Relaxed structures: P63/mmc Mg(0001) on F-43m ZnSe(110)

10 cells of Mg(0001) on 4 of ZnSe(110), with [1-100] along [001]; the film is strained by +3.7% and +1.6% in the plane and −1.2% along its normal. The learned potential PET-MAD placed the film on the substrate, for up to three pairs of terminations. DFT then relaxed up to 6 Å on each side of the interface, with the rest of the substrate held and the rest of the film rigid, and the same atoms of each slab alone.

The interface (Mg50Se40Zn40), relaxed in r2SCAN+rVV10:
130
Lattice="0 5.6447 0 -15.9657 0 0 0 0 44.8" pbc="T T F"
Se -11.977 4.357 7.127
Se -7.986 4.357 7.127
Se -3.995 4.357 7.127
Se -0.003 4.357 7.127
Zn -13.975 3.236 7.76
Zn -9.983 3.236 7.76
Zn -5.992 3.236 7.76
Zn -2 3.236 7.76
Zn -11.973 5.633 9.196
Zn -7.982 5.633 9.196
Zn -3.991 5.633 9.196
Zn 0.001 5.633 9.196
Se -13.971 1.408 9.297
Se -9.979 1.408 9.297
Se -5.988 1.408 9.297
Se -1.996 1.408 9.297
Zn -13.969 2.833 11.296
Zn -9.977 2.833 11.296
Zn -5.986 2.833 11.296
Zn -1.994 2.833 11.296
Se -11.974 4.252 11.252
Se -7.982 4.252 11.252
Se -3.991 4.252 11.252
Se 0 4.252 11.252
Zn -11.974 0 13.265
Zn -7.983 0 13.265
Zn -3.991 0 13.265
Zn 0 0 13.265
Se -13.97 1.411 13.265
Se -9.979 1.411 13.265
Se -5.987 1.411 13.265
Se -1.996 1.411 13.265
Zn -13.97 2.822 15.261
Zn -9.979 2.822 15.261
Zn -5.987 2.822 15.261
Zn -1.996 2.822 15.261
Se -11.974 4.234 15.261
Se -7.983 4.234 15.261
Se -3.991 4.234 15.261
Se 0 4.234 15.261
Zn -11.974 0 17.257
Zn -7.983 0 17.257
Zn -3.991 0 17.257
Zn 0 0 17.257
Se -13.97 1.411 17.257
Se -9.979 1.411 17.257
Se -5.987 1.411 17.257
Se -1.996 1.411 17.257
Zn -13.97 2.822 19.253
Zn -9.979 2.822 19.253
Zn -5.987 2.822 19.253
Zn -1.996 2.822 19.253
Se -11.974 4.234 19.253
Se -7.983 4.234 19.253
Se -3.991 4.234 19.253
Se 0 4.234 19.253
Zn -3.993 0.042 21.207
Se -5.999 1.415 21.243
Se -1.988 1.411 21.241
Zn -15.955 5.638 21.245
Zn -7.997 5.644 21.241
Se -13.972 1.391 21.255
Se -9.982 1.392 21.251
Zn -11.978 5.627 21.26
Zn -5.966 2.888 23.172
Zn -2.029 2.876 23.176
Se -11.98 4.087 23.165
Se -15.961 4.21 23.227
Se -7.992 4.231 23.232
Se -3.995 4.32 23.217
Zn -14.008 2.705 23.321
Zn -9.941 2.725 23.303
Se -10.02 1.308 25.328
Se -2.016 1.625 25.303
Se -5.97 1.671 25.322
Zn -11.959 5.107 25.332
Se -13.942 1.285 25.354
Zn -0.221 5.336 25.378
Zn -7.793 5.368 25.388
Zn -4.012 5.472 25.391
Mg -4.046 3.195 27.15
Mg -13.565 3.279 27.269
Mg -10.496 3.276 27.268
Mg -7.319 3.267 27.283
Mg -0.774 3.259 27.281
Mg -5.705 0.235 27.57
Mg -2.376 0.238 27.577
Mg -15.144 0.391 27.698
Mg -12.04 0.433 27.73
Mg -8.92 0.389 27.689
Mg -15.24 2.375 29.934
Mg -12.028 2.371 29.948
Mg -8.821 2.378 29.932
Mg -5.635 2.362 29.879
Mg -2.465 2.361 29.875
Mg -4.051 5.147 30.045
Mg -13.641 5.113 30.067
Mg -10.419 5.116 30.071
Mg -7.209 5.141 30.077
Mg -0.887 5.136 30.08
Mg -15.224 0.49 32.512
Mg -12.031 0.49 32.512
Mg -8.838 0.49 32.512
Mg -5.645 0.49 32.512
Mg -2.452 0.49 32.512
Mg -13.628 3.313 32.512
Mg -10.435 3.313 32.512
Mg -7.242 3.313 32.512
Mg -4.048 3.313 32.512
Mg -0.855 3.313 32.512
Mg -15.223 2.361 35.094
Mg -12.03 2.361 35.094
Mg -8.837 2.361 35.094
Mg -5.644 2.361 35.094
Mg -2.451 2.361 35.094
Mg -13.627 5.183 35.094
Mg -10.434 5.183 35.094
Mg -7.24 5.183 35.094
Mg -4.047 5.183 35.094
Mg -0.854 5.183 35.094
Mg -15.223 0.492 37.678
Mg -12.03 0.492 37.678
Mg -8.837 0.492 37.678
Mg -5.644 0.492 37.678
Mg -2.451 0.492 37.678
Mg -13.627 3.314 37.678
Mg -10.433 3.314 37.678
Mg -7.24 3.314 37.678
Mg -4.047 3.314 37.678
Mg -0.854 3.314 37.678

The strained slab of P63/mmc Mg(0001) alone (Mg50), relaxed in r2SCAN+rVV10:
50
Lattice="0 5.6447 0 -15.9657 0 0 0 0 24" pbc="T T F"
Mg -8.842 0.445 6.848
Mg -10.439 3.269 6.85
Mg -15.229 0.448 6.851
Mg -12.036 0.446 6.851
Mg -5.651 0.446 6.851
Mg -2.457 0.448 6.855
Mg -13.635 3.269 6.851
Mg -7.248 3.269 6.851
Mg -4.054 3.27 6.851
Mg -0.86 3.27 6.852
Mg -15.227 2.303 9.428
Mg -12.033 2.305 9.428
Mg -8.841 2.298 9.427
Mg -5.648 2.302 9.428
Mg -2.455 2.304 9.428
Mg -13.63 5.126 9.427
Mg -10.435 5.124 9.429
Mg -7.245 5.123 9.429
Mg -4.051 5.124 9.428
Mg -0.858 5.127 9.427
Mg -15.229 0.447 11.986
Mg -12.036 0.447 11.986
Mg -8.843 0.447 11.986
Mg -5.65 0.447 11.986
Mg -2.457 0.447 11.986
Mg -13.633 3.27 11.986
Mg -10.44 3.27 11.986
Mg -7.247 3.27 11.986
Mg -4.053 3.27 11.986
Mg -0.86 3.27 11.986
Mg -15.228 2.317 14.568
Mg -12.035 2.317 14.568
Mg -8.842 2.317 14.568
Mg -5.649 2.317 14.568
Mg -2.456 2.317 14.568
Mg -13.632 5.14 14.568
Mg -10.439 5.14 14.568
Mg -7.245 5.14 14.568
Mg -4.052 5.14 14.568
Mg -0.859 5.14 14.568
Mg -15.228 0.449 17.152
Mg -12.035 0.449 17.152
Mg -8.842 0.449 17.152
Mg -5.649 0.449 17.152
Mg -2.456 0.449 17.152
Mg -13.632 3.271 17.152
Mg -10.438 3.271 17.152
Mg -7.245 3.271 17.152
Mg -4.052 3.271 17.152
Mg -0.859 3.271 17.152
